Relaxed structures: Pnma SrHfO3(010) on P4/nmm ThOS(001)

1 cell of SrHfO3(010) on 2 of ThOS(001), with [100] along [110]; the film is strained by −2.6% and −2.9% in the plane and +2.1% along its normal. The learned potential PET-MAD placed the film on the substrate, for up to three pairs of terminations. DFT then relaxed up to 6 Å on each side of the interface, with the rest of the substrate held and the rest of the film rigid, and the same atoms of each slab alone.

The interface (10 Hf, 46 O, 16 S, 10 Sr and 16 Th atoms), relaxed in r2SCAN+rVV10:
98
Lattice="3.9669 3.9669 0 -3.9669 3.9669 0 0 0 60.48" pbc="T T F"
S -1.99 3.97 7.041
S 1.977 3.97 7.041
Th -0.001 1.981 8.17
Th -0.001 5.948 8.17
O -1.981 1.984 9.501
O -3.965 3.967 9.5
O 0.002 3.967 9.5
O -1.981 5.951 9.501
Th -1.983 3.969 10.841
Th 1.984 3.969 10.841
S 0 1.983 11.928
S 0 5.95 11.928
S -1.983 3.967 13.805
S 1.983 3.967 13.805
Th 0 1.983 14.892
Th 0 5.95 14.892
O 0 0 16.243
O -1.983 1.983 16.243
O 1.983 1.983 16.243
O 0 3.967 16.243
Th -1.983 3.967 17.594
Th 1.983 3.967 17.594
S 0 1.983 18.681
S 0 5.95 18.681
S -1.983 3.967 20.558
S 1.983 3.967 20.558
Th 0 1.983 21.645
Th 0 5.95 21.645
O 0 0 22.996
O -1.983 1.983 22.996
O 1.983 1.983 22.996
O 0 3.967 22.996
Th -1.983 3.967 24.347
Th 1.983 3.967 24.347
S 0 1.983 25.434
S 0 5.95 25.434
S -1.983 3.967 27.31
S 1.983 3.967 27.31
Th 0.011 1.983 28.397
Th 0 5.961 28.397
O 1.987 1.988 29.723
O -3.962 3.97 29.723
O -1.978 1.991 29.762
O 0.007 3.972 29.762
Th -1.956 3.979 31.105
Th 1.996 3.994 31.104
S 0.073 1.91 32.084
S -0.073 6.022 32.084
O -0.832 3.691 34.344
O 1.707 5.121 34.346
Hf -0.321 1.76 34.723
Hf -0.225 5.63 34.723
O 1.684 1.951 34.994
O -0.034 7.635 34.994
O -0.603 1.947 36.724
Sr 1.882 3.74 36.678
Sr -2.212 3.864 36.676
O -0.041 5.345 36.724
O 1.706 2.061 38.519
O 0.077 7.657 38.509
Hf -0.285 1.714 38.804
Hf -0.269 5.667 38.804
O -0.653 3.691 39.092
O 1.707 5.294 39.081
O -0.007 1.517 40.874
Sr -2.346 3.573 40.873
Sr 1.589 3.61 40.873
O -0.445 5.961 40.874
O -0.65 3.694 42.688
O 1.705 5.301 42.703
Hf -0.277 1.71 42.951
Hf -0.278 5.678 42.951
O 1.705 2.088 43.201
O 0.094 7.661 43.218
O -0.549 1.902 45.031
Sr -2.177 3.809 45.029
Sr 1.822 3.778 45.03
O -0.112 5.394 45.03
O 0.098 7.661 46.845
O 1.707 2.09 46.86
Hf -0.277 1.711 47.107
Hf -0.277 5.677 47.108
O -0.647 3.694 47.378
O 1.706 5.303 47.358
O -0.027 1.544 49.182
Sr -2.351 3.59 49.178
Sr 1.603 3.606 49.174
O -0.433 5.936 49.182
O -0.748 3.691 51.082
O 1.702 5.204 51.085
Hf -0.268 1.702 51.301
Hf -0.287 5.687 51.301
O 1.702 2.206 51.457
O 0.214 7.657 51.462
Sr -2.104 3.726 53.249
Sr 1.744 3.849 53.248
O -0.526 1.807 53.344
O -0.184 5.429 53.345

The strained slab of Pnma SrHfO3(010) alone (10 Hf, 30 O and 10 Sr atoms), relaxed in r2SCAN+rVV10:
50
Lattice="3.9669 3.9669 0 -3.9669 3.9669 0 0 0 32" pbc="T T F"
O -0.45 3.846 6.518
O 1.874 5.489 6.547
Hf -0.145 1.92 6.861
Hf -0.056 5.791 6.862
O 1.865 2.06 7.066
O 0.088 7.805 7.055
Sr 2.008 3.89 8.746
Sr -2.052 3.977 8.741
O -0.393 2.082 8.832
O 0.098 5.537 8.832
O 1.872 2.253 10.644
O -3.69 3.846 10.628
Hf -0.114 1.859 10.916
Hf -0.114 5.826 10.916
O -0.495 3.846 11.181
O 1.872 5.442 11.167
O 0.157 1.67 12.978
Sr -2.182 3.726 12.978
Sr 1.752 3.763 12.977
O -0.282 6.115 12.979
O -0.487 3.847 14.792
O 1.868 5.454 14.808
Hf -0.114 1.863 15.055
Hf -0.115 5.831 15.056
O 1.869 2.242 15.306
O -3.71 3.847 15.323
O -0.386 2.056 17.135
Sr 1.986 3.931 17.134
Sr -2.014 3.962 17.134
O 0.052 5.548 17.135
O -3.705 3.847 18.95
O 1.87 2.244 18.965
Hf -0.114 1.864 19.212
Hf -0.114 5.831 19.212
O -0.483 3.848 19.482
O 1.869 5.456 19.463
O 0.137 1.697 21.287
Sr -2.187 3.743 21.283
Sr 1.766 3.759 21.279
O -0.269 6.09 21.287
O -0.585 3.844 23.186
O 1.865 5.357 23.19
Hf -0.104 1.855 23.406
Hf -0.123 5.841 23.406
O 1.865 2.359 23.562
O -3.589 3.844 23.567
O -0.363 1.96 25.449
Sr -1.941 3.88 25.354
Sr 1.907 4.002 25.353
O -0.021 5.582 25.45

The interface (10 Hf, 46 O, 16 S, 10 Sr and 16 Th atoms), relaxed in r2SCAN+rVV10:
98
Lattice="3.9669 3.9669 0 -3.9669 3.9669 0 0 0 60.48" pbc="T T F"
S -1.99 3.97 6.814
S 1.977 3.97 6.814
Th -0.001 1.981 7.944
Th -0.001 5.948 7.944
O -1.981 1.984 9.275
O -3.965 3.967 9.274
O 0.002 3.967 9.274
O -1.981 5.951 9.275
Th -1.983 3.969 10.615
Th 1.984 3.969 10.615
S 0 1.983 11.701
S 0 5.95 11.701
S -1.983 3.967 13.578
S 1.983 3.967 13.578
Th 0 1.983 14.665
Th 0 5.95 14.665
O 0 0 16.016
O -1.983 1.983 16.016
O 1.983 1.983 16.016
O 0 3.967 16.016
Th -1.983 3.967 17.367
Th 1.983 3.967 17.367
S 0 1.983 18.454
S 0 5.95 18.454
S -1.983 3.967 20.331
S 1.983 3.967 20.331
Th 0 1.983 21.418
Th 0 5.95 21.418
O 0 0 22.769
O -1.983 1.983 22.769
O 1.983 1.983 22.769
O 0 3.967 22.769
Th -1.983 3.967 24.12
Th 1.983 3.967 24.12
S 0 1.983 25.207
S 0 5.95 25.207
S -1.983 3.967 27.084
S 1.983 3.967 27.084
Th 0.004 1.986 28.174
Th 0.003 5.954 28.174
O 0.004 0.004 29.519
O -1.978 1.987 29.525
O 0.004 3.971 29.525
O -1.978 5.953 29.519
Th -1.977 3.971 30.877
Th 1.989 3.972 30.878
S 0.015 1.975 31.927
S -0.007 5.964 31.927
O -1.819 3.856 34.694
O 1.885 4.126 34.694
Sr 0.117 2.188 34.86
Sr 0.218 6.059 34.859
O 0.087 0.55 36.649
O -1.423 6.028 36.642
Hf 2.084 4.034 36.769
Hf -1.906 4.059 36.769
O 0.088 3.614 36.978
O 1.642 6.028 36.982
Sr -0.02 1.979 38.889
O 2.312 3.879 38.879
O -2.052 4.294 38.879
Sr 0.004 5.923 38.886
O 0.089 3.671 40.709
O 1.701 6.03 40.694
Hf -1.894 4.047 40.957
Hf 2.074 4.047 40.956
O 0.09 0.458 41.207
O -1.522 6.031 41.224
Sr 0.207 2.148 43.036
O -1.727 3.764 43.036
O 1.802 4.239 43.037
Sr 0.174 6.145 43.035
O 0.091 0.46 44.866
O -1.517 6.031 44.851
Hf -1.893 4.047 45.113
Hf 2.075 4.047 45.113
O 0.09 3.672 45.364
O 1.705 6.031 45.384
Sr -0.027 1.98 47.192
O 2.345 3.853 47.193
O -2.061 4.331 47.193
Sr 0.006 5.91 47.193
O 0.089 3.671 49.023
O 1.701 6.03 49.007
Hf -1.898 4.047 49.262
Hf 2.073 4.042 49.261
O 0.091 0.486 49.522
O -1.491 6.032 49.537
O -1.704 3.766 51.343
O 1.805 4.246 51.343
Sr 0.218 2.108 51.436
Sr 0.134 6.154 51.441
O 0.082 0.299 53.132
O -1.668 6.019 53.139
Hf -1.843 4.009 53.32
Hf 2.039 4.098 53.32
O 0.09 3.678 53.601
O 1.71 6.027 53.626

The strained slab of Pnma SrHfO3(010) alone (10 Hf, 30 O and 10 Sr atoms), relaxed in r2SCAN+rVV10:
50
Lattice="3.9669 3.9669 0 -3.9669 3.9669 0 0 0 32" pbc="T T F"
O -1.785 3.819 6.545
O 1.85 4.154 6.545
Sr 0.135 2.224 6.654
Sr 0.254 6.074 6.653
O 0.096 0.578 8.435
O -1.392 6.034 8.43
Hf 2.093 4.044 8.594
Hf -1.893 4.065 8.594
O 0.096 3.586 8.801
O 1.616 6.034 8.805
Sr -0.01 1.983 10.72
O 2.327 3.884 10.703
O -2.046 4.307 10.703
Sr 0.01 5.93 10.718
O 0.098 3.677 12.536
O 1.709 6.037 12.521
Hf -1.885 4.054 12.784
Hf 2.083 4.053 12.784
O 0.098 0.465 13.034
O -1.513 6.037 13.051
Sr 0.215 2.154 14.863
O -1.719 3.771 14.863
O 1.811 4.246 14.864
Sr 0.183 6.152 14.862
O 0.1 0.467 16.693
O -1.509 6.037 16.678
Hf -1.884 4.054 16.94
Hf 2.083 4.054 16.94
O 0.099 3.679 17.191
O 1.713 6.037 17.21
Sr -0.018 1.987 19.019
O 2.353 3.86 19.02
O -2.052 4.338 19.02
Sr 0.014 5.916 19.02
O 0.098 3.677 20.85
O 1.709 6.037 20.834
Hf 2.082 4.048 21.088
Hf -1.89 4.054 21.089
O 0.1 0.492 21.349
O -1.482 6.038 21.364
O -1.695 3.772 23.17
O 1.813 4.253 23.17
Sr 0.227 2.115 23.263
Sr 0.143 6.161 23.268
O 0.091 0.305 24.959
O -1.659 6.025 24.966
Hf -1.834 4.016 25.147
Hf 2.048 4.105 25.147
O 0.099 3.684 25.428
O 1.718 6.034 25.453
